Relaxed structures: Fm-3m Au(110) on P-3m1 Ge2As2Te5(0001)

5 cells of Au(110) on 4 of Ge2As2Te5(0001), with [001] along [11-20]; the film is strained by +0.0% and −2.0% in the plane and +1.6% along its normal. The learned potential PET-MAD placed the film on the substrate, for up to three pairs of terminations. DFT then relaxed up to 6 Å on each side of the interface, with the rest of the substrate held and the rest of the film rigid, and the same atoms of each slab alone.

The interface (As16Au40Ge16Te40), relaxed in r2SCAN+rVV10:
112
Lattice="4.111 0 0 0 14.241 0 0 0 57.6" pbc="T T F"
Te 2.057 1.187 7.177
Te 0.001 4.747 7.177
Te 2.057 8.308 7.177
Te 0.001 11.868 7.177
As 0.001 0.002 8.741
As 2.056 3.562 8.741
As 0.001 7.122 8.741
As 2.056 10.682 8.741
Te 0.004 2.375 10.567
Te 2.06 5.935 10.567
Te 0.004 9.495 10.567
Te 2.06 13.056 10.567
Ge 2.056 1.187 12.265
Ge 0 4.747 12.265
Ge 2.056 8.307 12.265
Ge 0 11.867 12.265
Te 0 0 14.039
Te 2.056 3.56 14.039
Te 0 7.12 14.039
Te 2.056 10.681 14.039
Ge 0 2.373 15.812
Ge 2.056 5.934 15.812
Ge 0 9.494 15.812
Ge 2.056 13.054 15.812
Te 2.056 1.187 17.514
Te 0 4.747 17.514
Te 2.056 8.307 17.514
Te 0 11.867 17.514
As 0 0 19.38
As 2.056 3.56 19.38
As 0 7.12 19.38
As 2.056 10.681 19.38
Te 0 2.373 20.914
Te 2.056 5.934 20.914
Te 0 9.494 20.914
Te 2.056 13.054 20.914
Te 2.056 1.187 24.049
Te 0 4.747 24.049
Te 2.056 8.307 24.049
Te 0 11.867 24.049
As 0 0 25.583
As 2.056 3.56 25.583
As 0 7.12 25.583
As 2.056 10.681 25.583
Te 0 2.373 27.449
Te 2.056 5.934 27.449
Te 0 9.494 27.449
Te 2.056 13.054 27.449
Ge 2.056 1.187 29.15
Ge 0 4.747 29.15
Ge 2.056 8.307 29.15
Ge 0 11.867 29.15
Te 0 0 30.924
Te 2.056 3.56 30.924
Te 0 7.12 30.924
Te 2.056 10.681 30.924
Ge 0 2.373 32.697
Ge 2.056 5.934 32.697
Ge 0 9.494 32.697
Ge 2.056 13.054 32.697
Te 2.073 1.172 34.444
Te 4.105 4.721 34.406
Te 2.062 8.296 34.386
Te 4.095 11.874 34.436
As 3.977 7.166 36.229
As 2.199 10.737 36.245
As 3.977 14.232 36.234
As 2.171 3.567 36.294
Te 2.065 5.956 37.823
Te 4.1 9.471 37.801
Te 4.06 2.35 37.927
Te 2.113 13.015 37.889
Au 3.122 0.69 40.171
Au 3.184 12.081 40.234
Au 3.131 3.53 40.266
Au 3.179 6.356 40.262
Au 3.087 9.218 40.272
Au 1.091 2.081 41.612
Au 1.086 4.924 41.616
Au 1.08 7.789 41.601
Au 1.082 10.671 41.593
Au 1.084 13.521 41.589
Au 3.14 0.666 43.11
Au 3.13 3.517 43.137
Au 3.156 6.37 43.124
Au 3.117 9.218 43.119
Au 3.152 12.065 43.114
Au 1.073 2.089 44.571
Au 1.09 4.946 44.575
Au 1.081 7.793 44.572
Au 1.078 10.638 44.568
Au 1.094 13.483 44.566
Au 3.139 0.669 46.043
Au 3.139 3.517 46.043
Au 3.139 6.366 46.043
Au 3.139 9.214 46.043
Au 3.139 12.062 46.043
Au 1.082 2.096 47.484
Au 1.082 4.944 47.484
Au 1.082 7.792 47.484
Au 1.082 10.64 47.484
Au 1.082 13.489 47.484
Au 3.14 0.669 49.073
Au 3.14 3.517 49.073
Au 3.14 6.365 49.073
Au 3.14 9.214 49.073
Au 3.14 12.062 49.073
Au 1.087 2.092 50.372
Au 1.087 4.941 50.372
Au 1.087 7.789 50.372
Au 1.087 10.637 50.372
Au 1.087 13.485 50.372

The strained slab of Fm-3m Au(110) alone (Au40), relaxed in r2SCAN+rVV10:
40
Lattice="4.111 0 0 0 14.241 0 0 0 24" pbc="T T F"
Au 3.14 0.666 6.934
Au 3.141 3.514 6.935
Au 3.141 6.362 6.935
Au 3.14 9.211 6.935
Au 3.14 12.059 6.934
Au 1.085 2.089 8.24
Au 1.085 4.937 8.24
Au 1.085 7.786 8.239
Au 1.085 10.634 8.239
Au 1.085 13.482 8.239
Au 3.139 0.663 9.814
Au 3.139 3.512 9.814
Au 3.139 6.36 9.814
Au 3.139 9.208 9.813
Au 3.139 12.056 9.813
Au 1.083 2.086 11.235
Au 1.083 4.935 11.236
Au 1.083 7.783 11.235
Au 1.083 10.631 11.235
Au 1.084 13.479 11.235
Au 3.138 0.662 12.755
Au 3.138 3.51 12.755
Au 3.138 6.358 12.755
Au 3.138 9.206 12.755
Au 3.138 12.055 12.755
Au 1.082 2.088 14.196
Au 1.082 4.937 14.196
Au 1.082 7.785 14.196
Au 1.082 10.633 14.196
Au 1.082 13.481 14.196
Au 3.139 0.662 15.785
Au 3.139 3.51 15.785
Au 3.139 6.358 15.785
Au 3.139 9.206 15.785
Au 3.139 12.054 15.785
Au 1.087 2.085 17.083
Au 1.087 4.933 17.083
Au 1.087 7.781 17.083
Au 1.087 10.63 17.083
Au 1.087 13.478 17.083
